Relaxed structures: Pm-3m ScAl3(100) on I41/amd HfSiO4(110)

5 cells of ScAl3(100) on 3 of HfSiO4(110), with [011] along [001]; the film is strained by +3.4% and −3.6% in the plane and +0.1% along its normal. The learned potential PET-MAD placed the film on the substrate, for up to three pairs of terminations. DFT then relaxed up to 6 Å on each side of the interface, with the rest of the substrate held and the rest of the film rigid, and the same atoms of each slab alone.

The interface (45 Al, 24 Hf, 96 O, 15 Sc and 24 Si atoms), relaxed in r2SCAN+rVV10:
204
Lattice="3.2248 5.0152 0 -13.312 5.0152 0 0 0 43.2" pbc="T T F"
O -1.344 1.078 6.606
O -6.438 3.926 6.591
O -0.925 3.926 6.591
O -9.144 6.093 6.606
O -3.632 6.093 6.606
O -8.725 8.941 6.591
Si -1.143 2.507 7.388
Si -8.943 7.522 7.388
Si -3.43 7.522 7.388
Hf -10.558 5.014 7.649
Hf -5.045 5.014 7.649
Hf 0.467 5.013 7.649
O -2.492 2.213 8.34
O -10.292 7.228 8.34
O -4.78 7.228 8.34
O -5.32 2.814 8.358
O 0.192 2.814 8.358
O -7.608 7.83 8.358
O -9.127 4.593 9.044
O -3.614 4.593 9.044
O 1.898 4.593 9.044
O -11.995 5.442 9.034
O -6.482 5.442 9.034
O -0.97 5.442 9.034
Si -0.001 0.001 9.889
Hf -3.9 2.509 9.856
Hf 1.612 2.509 9.856
Si -7.801 5.016 9.889
Si -2.289 5.016 9.889
Hf -6.188 7.524 9.856
O -0.131 1.362 10.745
O -7.664 3.653 10.74
O -2.152 3.653 10.74
O -7.931 6.377 10.745
O -2.419 6.377 10.745
O -9.952 8.668 10.74
O -2.892 1.363 11.333
O -4.907 3.651 11.336
O 0.606 3.651 11.336
O -10.692 6.379 11.333
O -5.179 6.379 11.333
O -7.194 8.666 11.336
Hf -6.656 2.508 12.198
Hf -1.144 2.508 12.198
Si -10.556 5.015 12.198
Si -5.044 5.015 12.198
Si 0.469 5.015 12.198
Hf -8.944 7.523 12.198
O -11.86 4.574 13.056
O -6.348 4.574 13.056
O -0.835 4.574 13.056
O -9.252 5.457 13.056
O -3.74 5.457 13.056
O 1.773 5.457 13.056
O -5.204 2.066 13.659
O 0.308 2.066 13.659
O -2.596 2.949 13.659
O -7.491 7.081 13.659
O -10.396 7.965 13.659
O -4.883 7.965 13.659
Hf 0 0 14.516
Si -3.9 2.508 14.516
Si 1.612 2.508 14.516
Hf -7.8 5.015 14.516
Hf -2.288 5.015 14.516
Si -6.187 7.523 14.516
O -9.551 3.877 15.374
O -4.039 3.877 15.374
O 1.473 3.877 15.374
O -11.56 6.153 15.374
O -6.048 6.153 15.374
O -0.536 6.153 15.374
O -1.004 1.138 15.977
O -6.795 3.877 15.977
O -1.283 3.877 15.977
O -8.804 6.153 15.977
O -3.292 6.153 15.977
O -9.083 8.893 15.977
Si -6.656 2.508 16.835
Si -1.144 2.508 16.835
Hf -10.556 5.015 16.835
Hf -5.044 5.015 16.835
Hf 0.469 5.015 16.835
Si -8.944 7.523 16.835
O -2.448 2.066 17.693
O -5.352 2.949 17.693
O 0.16 2.949 17.693
O -10.248 7.081 17.693
O -4.735 7.081 17.693
O -7.639 7.965 17.693
O -9.104 4.574 18.295
O -3.591 4.574 18.295
O 1.921 4.574 18.295
O -12.008 5.457 18.295
O -6.496 5.457 18.295
O -0.983 5.457 18.295
Si 0 0 19.153
Hf -3.9 2.508 19.153
Hf 1.612 2.508 19.153
Si -7.8 5.015 19.153
Si -2.288 5.015 19.153
Hf -6.187 7.523 19.153
O -0.142 1.371 19.995
O -7.649 3.645 20.012
O -2.143 3.647 20.001
O -7.946 6.385 20.016
O -2.427 6.377 20.023
O -9.945 8.671 20.026
O -2.897 1.356 20.591
O -4.878 3.64 20.635
O 0.613 3.658 20.591
O -10.716 6.391 20.642
O -5.178 6.375 20.635
O -7.19 8.67 20.644
Hf -1.136 2.505 21.432
Hf -6.642 2.513 21.497
Si -10.562 5.024 21.504
Si -5.03 5.008 21.493
Si 0.476 5.015 21.457
Hf -8.949 7.521 21.509
O -0.812 4.555 22.331
O 1.771 5.473 22.32
O -6.315 4.53 22.355
O -11.861 4.576 22.378
O -9.273 5.498 22.366
O -3.729 5.454 22.363
O 0.318 2.103 22.871
O -2.589 2.901 22.87
O -7.476 7.053 22.94
O -4.882 7.986 22.922
O -5.171 2.011 22.991
O -10.415 8.018 22.998
Hf -2.284 4.954 23.748
Hf -0.004 0.062 23.774
Si -3.815 2.393 23.805
Si 1.541 2.615 23.807
Hf -7.786 5.009 23.795
Si -6.17 7.512 23.802
O -5.886 6.072 24.528
O -9.65 3.929 24.555
O 1.382 4.029 24.624
O -3.872 3.772 24.676
O -0.465 6.008 24.659
O -11.697 6.253 24.68
Al 0.52 5.005 26.02
Al -1.097 2.441 26.249
Al -7.182 3.225 26.336
Al -5.795 5.657 26.331
Al -9.661 4.304 26.365
Al -8.272 6.718 26.361
Al -3.524 4.076 26.451
Al -11.92 5.886 26.457
Al -2.128 6.368 26.463
Al -10.079 8.593 26.475
Al -3.07 1.946 28.218
Al 0.94 2.98 28.199
Sc -0.712 0.473 28.383
Sc -1.415 4.447 28.369
Al -7.719 4.968 28.431
Sc -5.378 3.491 28.451
Al -3.773 5.998 28.51
Sc -10.068 6.444 28.465
Sc -6.102 7.474 28.461
Al -8.438 8.948 28.512
Al -1.06 2.46 30.424
Al -3.388 3.941 30.442
Al 0.55 4.966 30.41
Al -12.046 5.988 30.446
Al -7.346 2.959 30.479
Al -9.682 4.46 30.475
Al -5.746 5.471 30.472
Al -1.766 6.464 30.452
Al -8.085 6.97 30.48
Al -10.443 8.483 30.457
Sc -0.697 0.452 32.499
Al -3.036 1.957 32.499
Al 0.916 2.96 32.499
Sc -5.376 3.461 32.499
Sc -1.424 4.464 32.499
Al -7.716 4.966 32.499
Al -3.764 5.969 32.499
Sc -10.056 6.47 32.499
Sc -6.104 7.473 32.499
Al -8.444 8.978 32.499
Al -1.061 2.46 34.567
Al -7.351 2.964 34.567
Al -3.398 3.967 34.567
Al -9.694 4.466 34.567
Al 0.554 4.97 34.567
Al -5.741 5.469 34.567
Al -12.031 5.973 34.567
Al -1.789 6.472 34.567
Al -8.078 6.976 34.567
Al -10.421 8.478 34.567
Sc -0.696 0.455 36.579
Al -3.036 1.96 36.595
Al 0.917 2.963 36.595
Sc -5.376 3.464 36.579
Sc -1.423 4.467 36.579
Al -7.716 4.969 36.595
Al -3.763 5.972 36.595
Sc -10.056 6.473 36.579
Sc -6.103 7.476 36.579
Al -8.443 8.981 36.595

The strained slab of Pm-3m ScAl3(100) alone (45 Al and 15 Sc atoms), relaxed in r2SCAN+rVV10:
60
Lattice="3.2248 5.0152 0 -13.312 5.0152 0 0 0 24" pbc="T T F"
Al -0.968 2.409 6.86
Al -7.26 2.911 6.86
Al -3.308 3.914 6.86
Al -9.6 4.415 6.86
Al 0.645 4.917 6.86
Al -5.648 5.418 6.86
Al -11.94 5.92 6.86
Al -1.696 6.421 6.86
Al -7.988 6.923 6.86
Al -10.328 8.427 6.86
Al -2.944 1.908 8.901
Al 1.008 2.911 8.901
Al -7.624 4.917 8.901
Al -3.672 5.92 8.901
Al -8.352 8.929 8.901
Sc -0.604 0.403 8.955
Sc -5.284 3.412 8.955
Sc -1.332 4.415 8.955
Sc -9.964 6.421 8.955
Sc -6.012 7.424 8.955
Al -0.968 2.409 10.985
Al -7.26 2.911 10.984
Al -3.308 3.914 10.984
Al -9.6 4.415 10.985
Al 0.645 4.917 10.984
Al -5.648 5.418 10.985
Al -11.94 5.92 10.984
Al -1.695 6.421 10.985
Al -7.988 6.923 10.984
Al -10.328 8.427 10.985
Sc -0.604 0.403 13.036
Al -2.944 1.908 13.037
Al 1.009 2.911 13.037
Sc -5.284 3.412 13.036
Sc -1.332 4.415 13.036
Al -7.624 4.917 13.037
Al -3.671 5.92 13.037
Sc -9.964 6.421 13.036
Sc -6.011 7.424 13.036
Al -8.351 8.93 13.037
Al -0.969 2.411 15.105
Al -7.258 2.916 15.104
Al -3.306 3.919 15.104
Al -9.601 4.417 15.105
Al 0.646 4.922 15.104
Al -5.649 5.42 15.105
Al -11.938 5.925 15.104
Al -1.696 6.423 15.105
Al -7.986 6.928 15.104
Al -10.329 8.429 15.105
Sc -0.603 0.406 17.117
Al -2.943 1.911 17.133
Al 1.009 2.914 17.133
Sc -5.283 3.415 17.117
Sc -1.331 4.418 17.117
Al -7.623 4.92 17.133
Al -3.671 5.923 17.133
Sc -9.963 6.424 17.117
Sc -6.011 7.427 17.117
Al -8.351 8.932 17.133

The interface (45 Al, 24 Hf, 96 O, 15 Sc and 24 Si atoms), relaxed in r2SCAN+rVV10:
204
Lattice="3.2248 5.0152 0 -13.312 5.0152 0 0 0 43.2" pbc="T T F"
O -1.344 1.078 6.534
O -6.438 3.926 6.519
O -0.925 3.926 6.519
O -9.144 6.093 6.534
O -3.632 6.093 6.534
O -8.725 8.941 6.519
Si -1.143 2.507 7.316
Si -8.943 7.522 7.316
Si -3.43 7.522 7.316
Hf -10.558 5.014 7.577
Hf -5.045 5.014 7.577
Hf 0.467 5.013 7.577
O -2.492 2.213 8.268
O -5.32 2.814 8.286
O 0.192 2.814 8.286
O -10.292 7.228 8.268
O -4.78 7.228 8.268
O -7.608 7.83 8.286
O -9.127 4.593 8.973
O -3.614 4.593 8.973
O 1.898 4.593 8.973
O -11.995 5.442 8.962
O -6.482 5.442 8.962
O -0.97 5.442 8.962
Si -0.001 0.001 9.817
Hf -3.9 2.509 9.784
Hf 1.612 2.509 9.784
Si -7.801 5.016 9.817
Si -2.289 5.016 9.817
Hf -6.188 7.524 9.784
O -0.131 1.362 10.673
O -7.664 3.653 10.668
O -2.152 3.653 10.668
O -7.931 6.377 10.673
O -2.419 6.377 10.673
O -9.952 8.668 10.668
O -2.892 1.363 11.261
O -4.907 3.651 11.264
O 0.606 3.651 11.264
O -10.692 6.379 11.261
O -5.179 6.379 11.261
O -7.194 8.666 11.264
Hf -6.656 2.508 12.126
Hf -1.144 2.508 12.126
Si -10.556 5.015 12.126
Si -5.044 5.015 12.126
Si 0.469 5.015 12.126
Hf -8.944 7.523 12.126
O -11.86 4.574 12.984
O -6.348 4.574 12.984
O -0.835 4.574 12.984
O -9.252 5.457 12.984
O -3.74 5.457 12.984
O 1.773 5.457 12.984
O -5.204 2.066 13.587
O 0.308 2.066 13.587
O -2.596 2.949 13.587
O -7.491 7.081 13.587
O -10.396 7.965 13.587
O -4.883 7.965 13.587
Hf 0 0 14.445
Si -3.9 2.508 14.445
Si 1.612 2.508 14.445
Hf -7.8 5.015 14.445
Hf -2.288 5.015 14.445
Si -6.187 7.523 14.445
O -9.551 3.877 15.303
O -4.039 3.877 15.303
O 1.473 3.877 15.303
O -11.56 6.153 15.303
O -6.048 6.153 15.303
O -0.536 6.153 15.303
O -1.004 1.138 15.905
O -6.795 3.877 15.905
O -1.283 3.877 15.905
O -8.804 6.153 15.905
O -3.292 6.153 15.905
O -9.083 8.893 15.905
Si -6.656 2.508 16.763
Si -1.144 2.508 16.763
Hf -10.556 5.015 16.763
Hf -5.044 5.015 16.763
Hf 0.469 5.015 16.763
Si -8.944 7.523 16.763
O -2.448 2.066 17.621
O -5.352 2.949 17.621
O 0.16 2.949 17.621
O -10.248 7.081 17.621
O -4.735 7.081 17.621
O -7.639 7.965 17.621
O -9.104 4.574 18.223
O -3.591 4.574 18.223
O 1.921 4.574 18.223
O -12.008 5.457 18.223
O -6.496 5.457 18.223
O -0.983 5.457 18.223
Si 0 0 19.081
Hf -3.9 2.508 19.081
Hf 1.612 2.508 19.081
Si -7.8 5.015 19.081
Si -2.288 5.015 19.081
Hf -6.187 7.523 19.081
O -0.134 1.373 19.916
O -2.149 3.646 19.92
O -7.942 6.383 19.939
O -9.94 8.665 19.944
O -7.654 3.659 19.966
O -2.434 6.383 19.953
O -2.9 1.361 20.509
O 0.625 3.655 20.511
O -4.902 3.658 20.59
O -10.698 6.376 20.561
O -5.193 6.392 20.599
O -7.182 8.66 20.554
Hf -6.64 2.512 21.447
Hf -1.131 2.51 21.357
Si -10.554 5.008 21.419
Si 0.484 5.018 21.371
Hf -8.945 7.518 21.405
Si -5.033 5.024 21.463
O -0.814 4.565 22.22
O 1.796 5.468 22.201
O -11.849 4.54 22.278
O -9.258 5.444 22.291
O -3.722 5.488 22.311
O -6.305 4.575 22.374
O 0.294 2.071 22.793
O -2.546 2.936 22.786
O -5.182 2.071 22.924
O -7.492 7.074 22.89
O -10.373 7.952 22.878
O -4.855 7.932 22.998
Si -3.793 2.453 23.714
Si 1.57 2.546 23.685
Hf -2.206 5.01 23.689
Hf 3.204 5.02 23.668
Hf -7.831 5.028 23.768
Si -6.232 7.565 23.786
O 1.401 3.987 24.404
O -3.815 3.853 24.547
O -0.386 6.04 24.459
O -11.664 6.152 24.496
O -9.598 3.928 24.628
O -6.275 6.301 24.831
Sc 0.623 4.964 26.144
Al -9.415 4.643 26.424
Al -0.994 2.446 26.504
Sc -7.249 2.857 26.547
Sc -3.378 3.949 26.548
Al -5.788 5.302 26.467
Sc -11.899 5.994 26.509
Sc -7.927 7.027 26.504
Al -1.836 6.308 26.639
Al -10.178 8.601 26.605
Al 1.032 3.025 28.436
Al -0.608 0.457 28.501
Al -2.939 1.878 28.45
Al -5.313 3.389 28.55
Al -1.308 4.432 28.513
Al -7.6 4.968 28.532
Al -9.901 6.516 28.509
Al -5.998 7.468 28.482
Al -8.298 9.012 28.527
Al -3.688 5.935 28.578
Sc -11.906 6.001 30.547
Al -0.951 2.447 30.578
Sc -7.262 2.946 30.578
Sc -3.307 3.915 30.561
Al -9.574 4.481 30.581
Sc 0.662 4.954 30.569
Al -5.644 5.447 30.59
Al -1.698 6.434 30.575
Sc -7.958 6.985 30.572
Al -10.293 8.499 30.563
Al -0.589 0.449 32.625
Al -2.929 1.949 32.626
Al 1.024 2.952 32.626
Al -5.268 3.458 32.625
Al -1.316 4.461 32.625
Al -7.609 4.958 32.626
Al -3.656 5.961 32.626
Al -9.948 6.467 32.625
Al -5.996 7.47 32.625
Al -8.336 8.97 32.626
Sc -7.248 2.953 34.647
Sc -3.296 3.956 34.647
Sc 0.657 4.959 34.647
Sc -11.928 5.962 34.647
Sc -7.976 6.965 34.647
Al -0.954 2.451 34.715
Al -9.586 4.458 34.715
Al -5.634 5.461 34.715
Al -1.682 6.464 34.715
Al -10.314 8.47 34.715
Al -0.59 0.447 36.755
Al -2.931 1.947 36.754
Al 1.021 2.95 36.754
Al -5.27 3.456 36.755
Al -1.318 4.459 36.755
Al -7.611 4.957 36.754
Al -3.658 5.96 36.754
Al -9.95 6.465 36.755
Al -5.997 7.468 36.755
Al -8.338 8.969 36.754

The strained slab of Pm-3m ScAl3(100) alone (45 Al and 15 Sc atoms), relaxed in r2SCAN+rVV10:
60
Lattice="3.2248 5.0152 0 -13.312 5.0152 0 0 0 24" pbc="T T F"
Sc -7.131 2.935 6.827
Sc -3.179 3.938 6.827
Sc 0.773 4.941 6.827
Sc -11.811 5.944 6.827
Sc -7.859 6.947 6.827
Al -0.839 2.433 6.943
Al -9.472 4.439 6.943
Al -5.519 5.442 6.943
Al -1.567 6.446 6.943
Al -10.199 8.451 6.943
Al -0.475 0.427 8.879
Al -2.816 1.931 8.879
Al 1.137 2.935 8.879
Al -5.155 3.437 8.879
Al -1.203 4.439 8.879
Al -7.495 4.941 8.879
Al -3.543 5.944 8.879
Al -9.835 6.446 8.879
Al -5.883 7.449 8.879
Al -8.223 8.953 8.879
Sc -7.132 2.934 10.95
Sc -3.18 3.937 10.95
Sc 0.773 4.94 10.95
Sc -11.812 5.943 10.95
Sc -7.86 6.946 10.95
Al -0.84 2.433 10.958
Al -9.472 4.439 10.958
Al -5.52 5.442 10.958
Al -1.567 6.445 10.958
Al -10.2 8.451 10.958
Al -0.476 0.429 13.004
Al -2.816 1.929 13.004
Al 1.136 2.932 13.004
Al -5.156 3.438 13.004
Al -1.204 4.441 13.004
Al -7.496 4.938 13.004
Al -3.544 5.941 13.004
Al -9.836 6.447 13.004
Al -5.884 7.45 13.004
Al -8.224 8.95 13.004
Sc -7.136 2.932 15.026
Sc -3.183 3.935 15.026
Sc 0.769 4.938 15.026
Sc -11.816 5.941 15.026
Sc -7.863 6.944 15.026
Al -0.842 2.431 15.094
Al -9.474 4.437 15.094
Al -5.522 5.44 15.094
Al -1.569 6.443 15.094
Al -10.202 8.449 15.094
Al -0.478 0.426 17.133
Al -2.818 1.927 17.133
Al 1.134 2.93 17.133
Al -5.158 3.435 17.133
Al -1.205 4.438 17.133
Al -7.498 4.936 17.133
Al -3.546 5.939 17.133
Al -9.837 6.444 17.133
Al -5.885 7.448 17.133
Al -8.226 8.948 17.133
